Relaxed structures from a DFT study of trisilylamine adsorbed on hydroxylated monoclinic HfO2(-111), with 2.3 terminal OH and 2.3 bridging OH per nm²

They can include metastable forms and reference structures, such as a clean host or a free molecule. Learned potentials proposed many of the starting structures, and made any amorphous part.

A slab (H21Hf36NO78Si3), relaxed in r2SCAN+rVV10 with the first 45 atoms held:
139
Lattice="11.8704 0 0 -4.9449 11.0328 0 0 0 32" pbc="T T F"
H 5.751 0.775 5.004
H 0.148 4.439 5
H 6.411 8.122 5.001
O 6.536 0.742 5.556
O 0.933 4.409 5.553
O 7.196 8.091 5.554
H 7.313 2.317 5.789
H 1.708 5.995 5.787
H -3.897 9.674 5.787
O 7.827 3.063 6.194
O 2.221 6.74 6.193
O -3.384 10.418 6.194
O 10.59 0.437 6.717
O 4.985 4.115 6.717
O -0.62 7.793 6.717
O 4.18 0.523 6.891
O -1.425 4.201 6.891
O 4.84 7.878 6.891
O 1.743 1.992 7.309
Hf 9.5 2.307 7.263
O 8.008 5.67 7.308
Hf 3.895 5.984 7.263
O 2.403 9.348 7.307
Hf -1.71 9.662 7.263
Hf 6.26 0.164 7.485
O 8.253 0.694 7.528
Hf 3.756 2.563 7.468
Hf 0.655 3.841 7.484
O 2.648 4.372 7.528
Hf -1.849 6.241 7.467
Hf 6.92 7.519 7.484
O -2.957 8.05 7.527
Hf 4.416 9.918 7.467
Hf 0.508 0.409 7.787
Hf 6.774 4.087 7.787
Hf 1.168 7.764 7.787
O 5.817 2.115 8.188
O 0.213 5.793 8.187
O 6.478 9.47 8.187
O -0.555 2.245 8.378
O 5.71 5.923 8.378
O 0.104 9.6 8.378
O 8.502 3.201 8.729
O 2.897 6.879 8.728
O -2.708 10.556 8.728
O 3.698 2.765 9.435
O -1.906 6.444 9.434
O 4.359 10.123 9.435
O 6.612 0.149 9.79
O 1.009 3.824 9.789
O 7.275 7.503 9.786
O 0.205 0.298 9.939
O 6.471 3.977 9.939
O 0.865 7.657 9.939
Hf 5.488 1.979 10.302
Hf -0.113 5.654 10.295
Hf 6.152 9.333 10.296
Hf -0.268 2.276 10.544
Hf 5.999 5.954 10.545
O 4.223 0.412 10.617
O -1.38 4.09 10.616
O 4.885 7.77 10.614
Hf 0.391 9.635 10.554
O 9.625 1.681 10.675
O 4.022 5.36 10.678
Hf 2.907 7.174 10.748
O -1.585 9.034 10.678
Hf 8.511 3.494 10.753
Hf -2.697 10.845 10.753
Hf 8.36 0.12 10.987
Hf 2.762 3.796 10.988
Hf -2.849 7.472 10.986
O 1.768 1.789 11.356
O 8.038 5.47 11.356
O 2.429 9.152 11.353
O 7.236 1.951 11.509
O 1.632 5.632 11.5
O -3.975 9.304 11.508
O -1.055 6.68 11.846
O 5.211 10.361 11.85
O 4.551 3.001 11.853
O -0.289 2.529 12.578
O 5.993 6.224 12.573
O 0.377 9.898 12.59
O 8.812 3.52 12.923
O 3.203 7.203 12.915
O -2.402 10.866 12.93
O 2.42 3.666 13.078
O -3.178 7.335 13.084
O 3.087 11.017 13.089
Hf 1.465 1.676 13.496
Hf 7.739 5.36 13.51
Hf 2.136 9.031 13.5
O -0.009 5.063 13.746
O 6.261 8.75 13.75
O 5.596 1.387 13.774
Hf 7.588 1.93 13.807
Hf 4.492 3.223 13.83
Hf 1.986 5.606 13.795
Hf -1.109 6.884 13.809
Hf -3.616 9.276 13.812
Hf 5.156 10.566 13.813
O 0.244 0.091 14.016
Hf -1.259 3.464 14.042
O 6.513 3.776 13.975
Hf 5.01 7.146 14.035
O 0.904 7.446 13.99
Hf -0.602 10.82 14.07
O 9.657 1.565 14.424
O 4.057 5.256 14.398
O -1.54 8.905 14.413
O 3.246 1.676 14.529
O -2.341 5.337 14.577
O 3.928 9.017 14.57
O 0.429 2.709 15.101
O 6.68 6.381 15.097
O 1.116 10.034 15.091
H 0.948 3.462 15.491
H 7.199 7.132 15.498
H 1.625 10.766 15.509
O 1.714 5.017 15.728
O 7.966 8.64 15.736
O 7.292 1.417 15.77
H 4.892 3.056 16.156
H -2.498 10.9 16.21
H 8.091 1.395 16.304
H 2.517 5.009 16.257
H -3.099 8.572 16.256
H 4.842 0.593 16.488
Si 4.664 1.923 17.111
Si 2.055 0.52 17.486
H 0.624 0.891 17.466
N 3.038 1.934 17.712
H 5.638 2.123 18.208
H 3.295 4.466 18.255
H 1.045 3.532 18.389
Si 2.481 3.284 18.65
H -2.657 10.544 18.554
H 2.675 3.069 20.107
